Relaxed point defects in Y2C (P-3m1)

Each is one defect in a periodic cell, named by the atoms that it adds and removes. Nearby atoms may have rearranged, and its site needn't be the most stable one. Unless it was free, the lattice is the bulk crystal's, which may come from another functional.

O in place of one C atom (C17OY36, net moment 0.7 μB), relaxed in r2SCAN:
54
Lattice="5.4371 -9.4174 0 -10.8743 0 0 -16.3114 9.4174 -12.3749" pbc="T T T"
C -16.311 3.139 -12.369
Y -21.749 2.11 -11.024
Y -18.133 2.088 -11.013
Y -14.49 2.088 -11.013
Y -23.547 5.24 -11.029
Y -19.95 5.24 -11.029
Y -16.311 5.242 -11.013
Y -25.359 8.363 -11.024
Y -21.749 8.354 -11.029
Y -18.139 8.363 -11.024
Y -14.496 -2.091 -7.538
Y -10.874 -2.088 -7.541
Y -7.253 -2.091 -7.538
Y -16.311 1.047 -7.529
Y -12.682 1.044 -7.541
Y -9.066 1.044 -7.541
Y -18.123 4.185 -7.529
Y -14.5 4.185 -7.529
Y -10.874 4.182 -7.538
C -12.686 -3.138 -6.187
C -9.063 -3.138 -6.187
C -5.437 -3.139 -6.192
C -14.498 0 -6.187
C -10.874 0 -6.187
C -7.251 0 -6.187
C -16.311 3.139 -6.183
C -12.686 3.138 -6.187
C -9.063 3.138 -6.187
Y -10.874 -4.182 -4.837
Y -7.249 -4.185 -4.846
Y -3.625 -4.185 -4.846
Y -12.682 -1.044 -4.834
Y -9.066 -1.044 -4.834
Y -5.437 -1.047 -4.846
Y -14.496 2.091 -4.837
Y -10.874 2.088 -4.834
Y -7.253 2.091 -4.837
Y -3.61 -8.363 -1.351
Y 3.61 -8.363 -1.351
Y -5.437 -5.242 -1.362
Y -7.258 -2.088 -1.362
Y -3.616 -2.088 -1.362
Y 0 -2.11 -1.351
Y 0 -8.354 -1.345
Y -1.798 -5.24 -1.345
Y 1.798 -5.24 -1.345
C -3.645 -6.313 0
C 3.645 -6.313 0
C -5.437 -3.139 -0.006
C -1.792 -3.104 0
C 1.792 -3.104 0
C -7.29 0 0
C -3.585 0 0
O 0 0 0
